Relaxed structures from a DFT study of Si on Ga's site at the threading edge (a-type) dislocation in GaN (P63mc)

They can include metastable forms and reference structures, such as a clean host or a free molecule. Learned potentials proposed many of the starting structures, and made any amorphous part.

The defect in the dipole's cell (Ga339N340Si, charge +1), relaxed in r2SCAN:
680
Lattice="27.1054 0 -0.0001 1.511 27.6512 -0.0001 0 0 10.3674" pbc="T T T"
Ga 7.867 4.752 -0.001
Ga 17.974 9.807 0.001
Ga 21.075 9.776 0.003
Ga 14.911 9.945 -0.001
Ga 24.166 9.852 0.006
Ga 27.195 10.047 0.003
Ga 19.518 12.543 0.005
Ga 22.581 12.567 0.011
Ga 16.496 12.694 0.001
Ga 25.59 12.767 0.01
Ga 1.449 13.054 0.004
Ga 4.455 13.264 -0.001
Ga 21.033 15.253 0.016
Ga 18.051 15.423 0.002
Ga 15.079 15.666 0
Ga 26.99 15.762 0.019
Ga 12.082 15.865 0
Ga 2.901 15.973 0.006
Ga 9.048 16.015 0.001
Ga 5.972 16.055 0.002
Ga 19.645 18.097 0.008
Ga 16.734 18.419 0.005
Ga 13.703 18.607 0.002
Ga 1.27 18.683 0.014
Ga 10.625 18.748 0.001
Ga 4.376 18.795 0.004
Ga 7.507 18.815 0.001
Ga 18.848 21.115 0.004
Ga 23.207 21.143 0.011
Ga 15.576 21.289 -0.001
Ga 26.502 21.333 0.007
Ga 2.655 21.488 0.003
Ga 9.119 21.542 -0.001
Ga 5.893 21.557 0.001
Ga 21.027 23.703 0.008
Ga 17.524 23.899 0.005
Ga 24.545 23.917 0.007
Ga 14.144 24.078 -0.001
Ga 27.947 24.099 0.001
Ga 4.196 24.242 0
Ga 22.719 26.496 -0.001
Ga 15.94 26.663 0
Ga 26.139 26.666 0.001
Ga 2.44 26.84 0
Ga 12.554 26.838 -0.001
N 5.211 7.796 1.95
N 17.979 9.818 1.946
N 21.08 9.787 1.947
N 24.171 9.866 1.948
N 14.907 9.957 1.946
N 11.879 10.147 1.943
N 27.209 10.062 1.946
N 3.035 10.377 1.925
N 8.943 10.42 1.922
N 5.987 10.651 1.899
N 19.528 12.563 1.94
N 22.577 12.594 1.945
N 16.505 12.707 1.942
N 25.581 12.787 1.949
N 13.511 12.918 1.943
N 1.436 13.069 1.941
N 10.534 13.138 1.937
N 4.438 13.294 1.93
N 7.527 13.316 1.929
N 21.041 15.293 1.933
N 18.05 15.43 1.934
N 24.024 15.489 1.912
N 15.086 15.687 1.944
N 12.089 15.882 1.942
N 2.886 15.991 1.944
N 9.058 16.033 1.94
N 5.97 16.07 1.941
N 19.579 18.109 1.921
N 22.496 18.12 1.882
N 16.698 18.441 1.942
N 25.356 18.487 1.919
N 13.688 18.623 1.944
N 4.379 18.8 1.948
N 7.509 18.821 1.946
N 10.624 18.758 1.945
N 18.598 21.151 1.935
N 23.466 21.17 1.939
N 19.523 1.532 1.963
N 16.194 1.588 1.964
N 22.858 1.575 1.964
N 12.819 1.746 1.963
N 26.249 1.725 1.963
N 2.557 1.908 1.966
N 9.422 1.924 1.966
N 5.993 2.086 1.972
N 17.883 4.281 1.958
N 21.166 4.267 1.958
N 24.473 4.337 1.96
N 14.588 4.372 1.959
N 0.729 4.496 1.962
N 11.243 4.535 1.962
N 4.165 4.707 1.97
N 7.817 4.725 1.971
N 19.526 7.014 1.953
N 22.735 7.036 1.954
N 16.324 7.076 1.953
N 25.955 7.149 1.955
N 13.121 7.214 1.954
N 2.091 7.364 1.952
N 9.893 7.414 1.951
N 6.78 7.807 1.95
N 26.975 15.783 1.956
N 1.279 18.693 1.953
N 15.496 21.3 1.95
N 26.575 21.334 1.956
N 12.318 21.447 1.952
N 2.675 21.481 1.955
N 5.897 21.549 1.954
N 9.114 21.537 1.953
N 21.034 23.636 1.984
N 17.516 23.884 1.97
N 24.555 23.896 1.971
N 14.138 24.062 1.961
N 27.95 24.075 1.962
N 4.195 24.22 1.961
N 10.809 24.21 1.96
N 7.505 24.267 1.96
N 19.353 26.46 1.97
N 22.715 26.46 1.97
N 15.942 26.636 1.965
N 26.139 26.634 1.965
N 2.439 26.81 1.963
N 12.555 26.813 1.963
N 5.828 26.965 1.965
N 9.179 26.966 1.965
Ga 19.914 19.933 2.511
Ga 22.141 19.946 2.491
Ga 17.851 0.676 2.59
Ga 21.193 0.675 2.59
Ga 14.472 0.828 2.591
Ga 24.585 0.824 2.591
Ga 0.887 0.999 2.592
Ga 11.085 1.004 2.592
Ga 4.307 1.17 2.59
Ga 7.68 1.172 2.589
Ga 16.218 3.439 2.59
Ga 19.521 3.382 2.59
Ga 22.831 3.424 2.59
Ga 12.881 3.588 2.59
Ga 26.185 3.565 2.591
Ga 2.482 3.75 2.595
Ga 9.499 3.768 2.594
Ga 5.995 3.965 2.595
Ga 17.909 6.124 2.591
Ga 21.136 6.109 2.591
Ga 14.686 6.217 2.59
Ga 24.374 6.178 2.592
Ga 0.529 6.332 2.59
Ga 11.449 6.377 2.589
Ga 3.818 6.531 2.591
Ga 8.175 6.552 2.591
Ga 16.401 8.916 2.594
Ga 19.521 8.85 2.595
Ga 22.651 8.87 2.597
Ga 25.758 8.982 2.598
Ga 13.324 9.057 2.593
Ga 1.7 9.187 2.597
Ga 10.292 9.246 2.594
Ga 4.612 9.551 2.588
Ga 7.379 9.569 2.587
Ga 17.978 11.648 2.595
Ga 21.058 11.611 2.598
Ga 24.133 11.691 2.6
Ga 14.944 11.799 2.592
Ga 27.154 11.898 2.598
Ga 11.947 11.998 2.59
Ga 3.011 12.195 2.593
Ga 8.974 12.24 2.59
Ga 5.99 12.405 2.591
Ga 19.508 14.375 2.595
Ga 22.582 14.404 2.598
Ga 16.497 14.538 2.591
Ga 25.58 14.613 2.597
Ga 13.524 14.766 2.59
Ga 1.446 14.894 2.597
Ga 10.53 14.969 2.59
Ga 4.451 15.097 2.595
Ga 7.509 15.119 2.593
Ga 21.041 17.09 2.575
Ga 18.055 17.246 2.589
Ga 24.012 17.291 2.585
Ga 15.13 17.533 2.592
Ga 26.935 17.619 2.596
Ga 12.116 17.719 2.591
Ga 2.863 17.812 2.598
Ga 5.953 17.89 2.593
Ga 9.053 17.856 2.592
Ga 16.984 20.265 2.589
Ga 25.081 20.306 2.59
Ga 1.119 20.519 2.593
Ga 13.859 20.454 2.586
Ga 4.309 20.628 2.591
Ga 10.693 20.589 2.588
Ga 7.505 20.65 2.59
Ga 19.158 22.916 2.595
Ga 22.903 22.936 2.595
Ga 15.762 23.121 2.586
Ga 26.315 23.156 2.589
Ga 2.562 23.312 2.59
Ga 12.433 23.28 2.587
Ga 5.864 23.384 2.589
Ga 9.144 23.372 2.588
Ga 21.031 25.548 2.589
Ga 17.599 25.721 2.591
Ga 24.471 25.733 2.591
Ga 14.206 25.897 2.59
Ga 27.883 25.91 2.591
Ga 4.166 26.062 2.59
Ga 7.505 26.111 2.589
Ga 10.837 26.052 2.589
N 17.915 6.13 4.544
N 21.13 6.117 4.545
N 14.712 6.217 4.543
N 24.349 6.184 4.544
N 0.446 6.325 4.541
N 11.534 6.364 4.539
N 3.559 6.491 4.521
N 8.437 6.51 4.52
N 19.52 8.848 4.539
N 16.405 8.908 4.537
N 22.646 8.868 4.54
N 13.342 9.042 4.535
N 25.741 8.975 4.538
N 1.659 9.171 4.533
N 10.334 9.223 4.531
N 4.539 9.538 4.5
N 7.453 9.555 4.5
N 17.971 11.633 4.534
N 21.063 11.605 4.538
N 24.141 11.682 4.538
N 14.94 11.783 4.534
N 27.153 11.891 4.539
N 11.944 11.979 4.534
N 3.004 12.193 4.524
N 8.979 12.235 4.522
N 5.99 12.371 4.511
N 19.502 14.35 4.525
N 22.603 14.389 4.54
N 16.495 14.527 4.531
N 25.578 14.615 4.546
N 13.519 14.748 4.535
N 1.445 14.889 4.535
N 10.524 14.958 4.532
N 4.453 15.082 4.529
N 7.5 15.103 4.528
N 21.046 17.016 4.501
N 18.084 17.243 4.519
N 23.98 17.298 4.511
N 15.151 17.519 4.537
N 26.908 17.614 4.549
N 12.122 17.709 4.538
N 2.849 17.805 4.543
N 9.048 17.848 4.537
N 5.945 17.885 4.538
N 17.139 20.251 4.547
N 13.908 20.451 4.547
N 4.291 20.632 4.547
N 10.704 20.589 4.545
N 7.501 20.654 4.545
N 17.848 0.697 4.557
N 21.197 0.696 4.558
N 24.584 0.849 4.555
N 14.473 0.851 4.555
N 0.884 1.026 4.556
N 11.086 1.027 4.556
N 4.31 1.202 4.561
N 7.675 1.203 4.561
N 19.521 3.397 4.551
N 22.83 3.443 4.552
N 16.22 3.455 4.551
N 12.89 3.603 4.551
N 26.176 3.584 4.552
N 2.467 3.764 4.559
N 9.513 3.779 4.559
N 5.994 4.026 4.572
N 20.248 19.854 4.556
N 21.815 19.856 4.567
N 24.934 20.284 4.559
N 28.175 20.517 4.551
N 19.209 22.936 4.567
N 22.859 22.95 4.567
N 15.785 23.129 4.556
N 26.292 23.159 4.559
N 2.551 23.326 4.554
N 12.44 23.292 4.552
N 5.86 23.398 4.551
N 9.144 23.385 4.55
N 21.033 25.575 4.566
N 17.606 25.739 4.559
N 24.466 25.75 4.559
N 14.209 25.918 4.555
N 27.879 25.933 4.556
N 4.167 26.087 4.556
N 7.504 26.132 4.554
N 10.833 26.076 4.555
Ga 4.885 7.712 5.084
Ga 7.111 7.73 5.085
Ga 16.189 1.614 5.181
Ga 19.521 1.555 5.181
Ga 22.86 1.604 5.182
Ga 12.82 1.769 5.181
Ga 26.247 1.754 5.182
Ga 2.554 1.933 5.182
Ga 9.427 1.946 5.181
Ga 5.994 2.12 5.179
Ga 17.883 4.295 5.18
Ga 21.163 4.282 5.18
Ga 14.593 4.386 5.178
Ga 24.466 4.355 5.179
Ga 0.71 4.509 5.177
Ga 11.263 4.545 5.175
Ga 4.12 4.734 5.183
Ga 7.867 4.752 5.183
Ga 19.524 7.016 5.182
Ga 22.721 7.038 5.182
Ga 16.334 7.076 5.18
Ga 25.911 7.148 5.18
Ga 13.167 7.21 5.177
Ga 1.945 7.353 5.179
Ga 10.043 7.401 5.178
Ga 17.974 9.807 5.185
Ga 21.076 9.777 5.187
Ga 14.91 9.944 5.183
Ga 24.166 9.854 5.189
Ga 27.194 10.049 5.187
Ga 11.896 10.131 5.182
Ga 3.015 10.374 5.179
Ga 8.97 10.416 5.177
Ga 5.991 10.573 5.166
Ga 19.517 12.542 5.188
Ga 22.583 12.572 5.19
Ga 16.495 12.693 5.184
Ga 25.586 12.773 5.188
Ga 13.501 12.898 5.182
Ga 1.448 13.056 5.187
Ga 10.528 13.125 5.182
Ga 4.455 13.264 5.183
Ga 7.516 13.286 5.181
Ga 21.033 15.255 5.183
Ga 18.049 15.42 5.186
Ga 24.02 15.496 5.194
Ga 15.079 15.666 5.184
Ga 26.989 15.766 5.187
Ga 12.081 15.865 5.184
Ga 2.9 15.972 5.19
Ga 9.048 16.015 5.184
Ga 5.972 16.055 5.185
Ga 19.642 18.091 5.176
Ga 22.412 18.11 5.19
Ga 16.733 18.419 5.188
Ga 25.317 18.467 5.191
Ga 13.702 18.607 5.186
Ga 1.269 18.685 5.19
Ga 10.625 18.748 5.185
Ga 4.376 18.795 5.188
Ga 7.507 18.816 5.186
Ga 18.847 21.115 5.188
Ga 23.207 21.135 5.184
Ga 15.576 21.289 5.182
Ga 26.501 21.328 5.182
Ga 12.34 21.448 5.182
Ga 2.656 21.488 5.186
Ga 9.119 21.542 5.183
Ga 5.893 21.557 5.184
Ga 21.027 23.701 5.19
Ga 17.525 23.899 5.188
Ga 24.544 23.914 5.189
Ga 14.144 24.078 5.183
Ga 27.946 24.097 5.185
Ga 4.196 24.242 5.183
Ga 10.808 24.227 5.182
Ga 7.506 24.284 5.182
Ga 19.345 26.495 5.182
Ga 22.719 26.496 5.183
Ga 15.94 26.663 5.184
Ga 26.139 26.665 5.185
Ga 2.44 26.84 5.184
Ga 12.554 26.839 5.183
Ga 5.833 26.992 5.182
Ga 9.175 26.991 5.181
N 19.523 1.532 7.146
N 16.195 1.588 7.147
N 22.858 1.574 7.148
N 12.819 1.745 7.147
N 26.248 1.724 7.147
N 2.556 1.907 7.149
N 9.422 1.923 7.149
N 17.884 4.281 7.142
N 21.166 4.268 7.142
N 24.473 4.338 7.143
N 14.588 4.372 7.143
N 0.728 4.497 7.146
N 11.243 4.535 7.146
N 19.528 7.017 7.137
N 22.735 7.039 7.138
N 16.325 7.076 7.137
N 13.122 7.214 7.137
N 25.954 7.152 7.139
N 2.089 7.367 7.136
N 9.892 7.414 7.135
N 5.211 7.796 7.133
N 6.78 7.807 7.134
N 17.98 9.819 7.13
N 21.084 9.795 7.131
N 24.171 9.875 7.132
N 14.908 9.957 7.13
N 11.879 10.147 7.127
N 27.204 10.072 7.13
N 3.034 10.377 7.108
N 8.943 10.42 7.106
N 5.986 10.651 7.083
N 19.53 12.563 7.123
N 22.587 12.618 7.126
N 16.507 12.707 7.125
N 25.565 12.818 7.13
N 13.512 12.919 7.127
N 1.435 13.068 7.125
N 10.534 13.138 7.12
N 4.436 13.295 7.114
N 7.526 13.316 7.113
N 21.043 15.29 7.104
N 18.054 15.429 7.119
N 15.089 15.688 7.127
N 26.981 15.775 7.127
N 12.09 15.882 7.126
N 2.884 15.991 7.127
N 9.058 16.033 7.123
N 5.969 16.07 7.124
N 19.597 18.092 7.093
N 16.707 18.44 7.126
N 13.691 18.622 7.128
N 1.246 18.685 7.134
N 4.368 18.799 7.132
N 7.505 18.821 7.13
N 10.624 18.758 7.129
N 18.608 21.144 7.12
N 23.462 21.158 7.116
N 15.5 21.298 7.134
N 26.562 21.304 7.137
N 12.319 21.447 7.135
N 2.669 21.474 7.139
N 5.894 21.548 7.137
N 9.113 21.536 7.136
N 14.139 24.061 7.144
N 27.945 24.064 7.146
N 4.193 24.217 7.145
N 10.808 24.209 7.143
N 7.505 24.266 7.144
N 15.943 26.635 7.149
N 26.138 26.63 7.149
N 2.436 26.806 7.147
N 12.555 26.813 7.147
N 5.827 26.964 7.149
N 9.178 26.966 7.149
N 5.992 2.085 7.156
N 4.164 4.707 7.154
N 7.817 4.725 7.155
N 24.028 15.644 7.177
N 22.565 18.057 7.15
N 25.254 18.381 7.181
N 21.036 23.632 7.167
N 17.518 23.881 7.153
N 24.554 23.888 7.154
N 19.353 26.459 7.153
N 22.716 26.457 7.154
Ga 19.917 19.914 7.681
Ga 22.144 19.945 7.691
Ga 17.851 0.675 7.773
Ga 21.193 0.673 7.774
Ga 14.473 0.828 7.774
Ga 24.585 0.822 7.775
Ga 0.886 0.996 7.776
Ga 11.085 1.003 7.775
Ga 4.306 1.169 7.773
Ga 7.68 1.172 7.773
Ga 16.218 3.439 7.773
Ga 19.522 3.382 7.774
Ga 22.831 3.424 7.774
Ga 12.882 3.588 7.774
Ga 26.185 3.565 7.775
Ga 2.481 3.749 7.779
Ga 9.499 3.768 7.778
Ga 5.994 3.965 7.779
Ga 17.91 6.126 7.775
Ga 21.137 6.11 7.775
Ga 14.686 6.217 7.773
Ga 24.375 6.179 7.775
Ga 0.528 6.333 7.774
Ga 11.449 6.377 7.772
Ga 3.817 6.531 7.774
Ga 8.175 6.552 7.775
Ga 16.402 8.917 7.778
Ga 19.523 8.854 7.778
Ga 22.652 8.873 7.78
Ga 25.757 8.986 7.782
Ga 13.324 9.057 7.777
Ga 1.697 9.192 7.78
Ga 10.292 9.246 7.778
Ga 4.611 9.551 7.772
Ga 7.378 9.57 7.771
Ga 17.979 11.647 7.779
Ga 21.064 11.62 7.78
Ga 24.133 11.699 7.786
Ga 14.945 11.799 7.776
Ga 27.144 11.911 7.78
Ga 11.947 11.998 7.774
Ga 3.01 12.194 7.777
Ga 8.974 12.241 7.773
Ga 5.989 12.406 7.774
Ga 19.509 14.371 7.779
Ga 22.576 14.422 7.788
Ga 16.498 14.538 7.776
Ga 25.589 14.635 7.79
Ga 13.525 14.767 7.774
Ga 1.45 14.89 7.782
Ga 10.531 14.97 7.774
Ga 4.451 15.098 7.779
Ga 7.509 15.12 7.776
Ga 21.027 17.066 7.78
Ga 18.062 17.245 7.773
Si 23.98 17.318 7.765
Ga 15.135 17.533 7.775
Ga 26.932 17.588 7.794
Ga 12.117 17.719 7.774
Ga 2.85 17.811 7.78
Ga 5.948 17.89 7.777
Ga 9.052 17.856 7.775
Ga 16.987 20.265 7.774
Ga 25.064 20.306 7.786
Ga 13.861 20.454 7.77
Ga 28.22 20.513 7.781
Ga 4.306 20.627 7.776
Ga 7.504 20.65 7.774
Ga 10.693 20.588 7.772
Ga 19.159 22.914 7.78
Ga 22.903 22.935 7.779
Ga 15.762 23.121 7.77
Ga 26.31 23.143 7.771
Ga 2.56 23.307 7.774
Ga 12.433 23.279 7.771
Ga 5.864 23.383 7.773
Ga 9.144 23.371 7.772
Ga 21.032 25.546 7.773
Ga 17.6 25.719 7.774
Ga 24.471 25.728 7.775
Ga 14.206 25.897 7.774
Ga 27.881 25.904 7.774
Ga 4.165 26.06 7.774
Ga 7.505 26.11 7.773
Ga 10.837 26.052 7.773
N 23.983 17.297 9.537
N 17.848 0.697 9.741
N 21.197 0.697 9.741
N 24.584 0.85 9.738
N 14.473 0.851 9.738
N 0.884 1.026 9.74
N 11.086 1.027 9.74
N 4.31 1.202 9.744
N 7.675 1.203 9.744
N 19.521 3.397 9.735
N 22.83 3.443 9.735
N 16.22 3.455 9.735
N 12.89 3.603 9.735
N 26.176 3.584 9.735
N 2.467 3.764 9.743
N 9.513 3.779 9.743
N 17.915 6.13 9.728
N 21.13 6.117 9.729
N 14.712 6.217 9.726
N 24.349 6.184 9.728
N 0.446 6.325 9.724
N 11.535 6.364 9.723
N 3.559 6.49 9.704
N 8.437 6.51 9.704
N 19.52 8.848 9.722
N 16.405 8.908 9.721
N 22.646 8.868 9.723
N 13.342 9.043 9.719
N 25.741 8.974 9.721
N 1.659 9.171 9.716
N 10.334 9.223 9.714
N 4.539 9.538 9.684
N 7.454 9.555 9.684
N 17.971 11.634 9.717
N 21.062 11.603 9.719
N 24.142 11.682 9.722
N 14.94 11.784 9.718
N 27.154 11.89 9.72
N 11.944 11.979 9.718
N 3.004 12.192 9.708
N 8.98 12.235 9.706
N 5.99 12.371 9.694
N 19.504 14.351 9.71
N 22.59 14.38 9.708
N 16.496 14.528 9.714
N 25.591 14.608 9.72
N 13.519 14.748 9.719
N 1.445 14.889 9.721
N 10.524 14.958 9.715
N 4.453 15.082 9.713
N 7.5 15.103 9.711
N 21.042 17.011 9.689
N 18.091 17.247 9.702
N 15.153 17.519 9.72
N 26.913 17.604 9.73
N 12.122 17.709 9.721
N 2.848 17.805 9.723
N 9.048 17.848 9.72
N 5.945 17.884 9.721
N 20.25 19.855 9.728
N 21.819 19.873 9.728
N 17.14 20.251 9.731
N 24.929 20.296 9.732
N 13.909 20.451 9.73
N 28.173 20.514 9.737
N 4.29 20.631 9.731
N 10.704 20.589 9.729
N 7.501 20.654 9.729
N 22.86 22.953 9.75
N 15.785 23.129 9.74
N 26.293 23.159 9.74
N 2.551 23.325 9.737
N 12.441 23.292 9.736
N 5.86 23.398 9.735
N 9.144 23.385 9.734
N 21.033 25.576 9.749
N 17.606 25.739 9.742
N 24.467 25.751 9.742
N 14.209 25.918 9.739
N 27.879 25.933 9.739
N 4.166 26.087 9.739
N 7.504 26.131 9.738
N 10.833 26.076 9.739
N 5.994 4.025 9.755
N 19.21 22.936 9.751
Ga 4.886 7.712 10.268
Ga 7.112 7.73 10.269
Ga 5.991 10.573 10.35
Ga 22.415 18.117 10.345
Ga 16.189 1.614 10.365
Ga 19.521 1.555 10.365
Ga 22.86 1.604 10.365
Ga 12.82 1.769 10.365
Ga 26.247 1.754 10.366
Ga 2.554 1.933 10.365
Ga 9.427 1.946 10.365
Ga 5.994 2.12 10.362
Ga 17.883 4.295 10.363
Ga 21.163 4.282 10.364
Ga 14.593 4.386 10.361
Ga 24.466 4.355 10.363
Ga 0.71 4.509 10.36
Ga 11.263 4.545 10.359
Ga 4.12 4.733 10.366
Ga 19.524 7.016 10.365
Ga 22.721 7.037 10.365
Ga 16.334 7.076 10.363
Ga 25.911 7.147 10.364
Ga 13.167 7.21 10.36
Ga 1.945 7.353 10.362
Ga 10.043 7.401 10.361
Ga 11.896 10.131 10.365
Ga 3.015 10.373 10.364
Ga 8.97 10.416 10.361
Ga 13.502 12.898 10.366
Ga 10.528 13.125 10.365
Ga 7.516 13.286 10.365
Ga 24.019 15.468 10.351
Ga 25.326 18.481 10.354
Ga 12.341 21.448 10.366
Ga 10.808 24.227 10.366
Ga 7.506 24.284 10.366
Ga 19.345 26.495 10.366
Ga 5.833 26.992 10.365
Ga 9.175 26.991 10.365
